Relaxed structures: P-4m2 Si3Ge(112) [diamond structure (110)] on R-3m KLaO2(10-14)

2 cells of Si3Ge(112) on 3 of KLaO2(10-14), with [11-1] along [20-2-1]; the film is strained by +1.6% and −3.2% in the plane and +0.1% along its normal. The learned potential PET-MAD placed the film on the substrate, for up to three pairs of terminations. DFT then relaxed up to 6 Å on each side of the interface, with the rest of the substrate held and the rest of the film rigid, and the same atoms of each slab alone.

The strained slab of P-4m2 Si3Ge(112) [diamond structure (110)] alone (Ge24H8Si72), relaxed in r2SCAN+rVV10:
104
Lattice="0 7.5034 0 -11.1099 0 0 0 0 36" pbc="T T F"
Ge -7.692 1.578 6.526
Ge -2.137 1.578 6.526
Si -7.505 5.278 6.79
Si -1.95 5.278 6.79
Si -6.391 3.359 7.416
Si -0.836 3.359 7.416
Si -6.454 7.242 7.383
Si -0.899 7.243 7.383
Si -8.682 1.563 8.806
Si -3.127 1.563 8.806
Si -8.801 5.274 8.764
Si -3.246 5.274 8.763
Ge -10.161 7.208 8.833
Ge -4.606 7.208 8.833
Si -10.145 3.381 8.868
Si -4.59 3.381 8.868
Si -7.401 1.538 10.783
Si -1.846 1.538 10.782
Si -6.005 3.405 10.778
Si -0.45 3.404 10.778
Ge -7.443 5.298 10.756
Ge -1.888 5.298 10.756
Si -5.996 7.182 10.813
Si -0.441 7.182 10.813
Si -8.765 1.522 12.711
Si -3.211 1.522 12.711
Ge -10.183 3.414 12.733
Ge -4.628 3.414 12.733
Si -10.179 7.17 12.73
Si -4.624 7.17 12.73
Si -8.771 5.31 12.752
Si -3.216 5.31 12.752
Ge -7.405 1.547 14.675
Ge -1.851 1.547 14.675
Si -5.993 3.443 14.693
Si -0.438 3.443 14.693
Si -7.402 5.303 14.671
Si -1.847 5.303 14.671
Si -5.988 7.158 14.652
Si -0.433 7.158 14.652
Si -8.771 1.576 16.634
Si -3.216 1.576 16.634
Si -10.179 3.436 16.612
Si -4.624 3.436 16.612
Si -8.765 5.291 16.594
Si -3.211 5.291 16.594
Ge -10.183 7.184 16.616
Ge -4.628 7.184 16.616
Si -5.988 3.424 18.535
Si -0.433 3.424 18.535
Si -7.402 1.569 18.553
Si -1.847 1.569 18.553
Ge -7.405 5.316 18.557
Ge -1.851 5.316 18.557
Si -5.993 7.212 18.576
Si -0.438 7.212 18.576
Si -8.765 1.557 20.476
Si -3.211 1.557 20.476
Ge -10.183 3.449 20.498
Ge -4.628 3.449 20.498
Si -8.771 5.345 20.517
Si -3.216 5.345 20.517
Si -10.179 7.205 20.495
Si -4.624 7.205 20.495
Ge -7.405 1.582 22.44
Ge -1.851 1.582 22.44
Si -7.402 5.338 22.436
Si -1.847 5.338 22.436
Si -5.988 7.193 22.417
Si -0.433 7.193 22.417
Si -5.993 3.478 22.458
Si -0.438 3.478 22.458
Si -8.777 1.605 24.394
Si -3.222 1.605 24.394
Si -10.181 3.46 24.369
Si -4.626 3.46 24.369
Si -8.763 5.307 24.352
Si -3.208 5.307 24.352
Ge -10.181 7.203 24.376
Ge -4.626 7.203 24.376
Si -7.402 1.583 26.297
Si -1.847 1.583 26.297
Si -5.987 3.429 26.289
Si -0.432 3.429 26.289
Ge -7.409 5.324 26.321
Ge -1.854 5.324 26.321
Si -6.004 7.228 26.327
Si -0.449 7.228 26.327
Si -8.754 1.548 28.208
Si -3.199 1.548 28.208
Ge -10.161 3.431 28.224
Ge -4.606 3.431 28.224
Si -8.812 5.349 28.246
Si -3.257 5.349 28.246
Si -10.172 7.22 28.214
Si -4.617 7.22 28.214
H -7.898 1.544 29.433
H -2.344 1.544 29.433
H -11.017 7.251 29.446
H -5.463 7.251 29.446
H -11.059 3.396 29.472
H -5.505 3.396 29.472
H -7.939 5.35 29.458
H -2.384 5.35 29.458
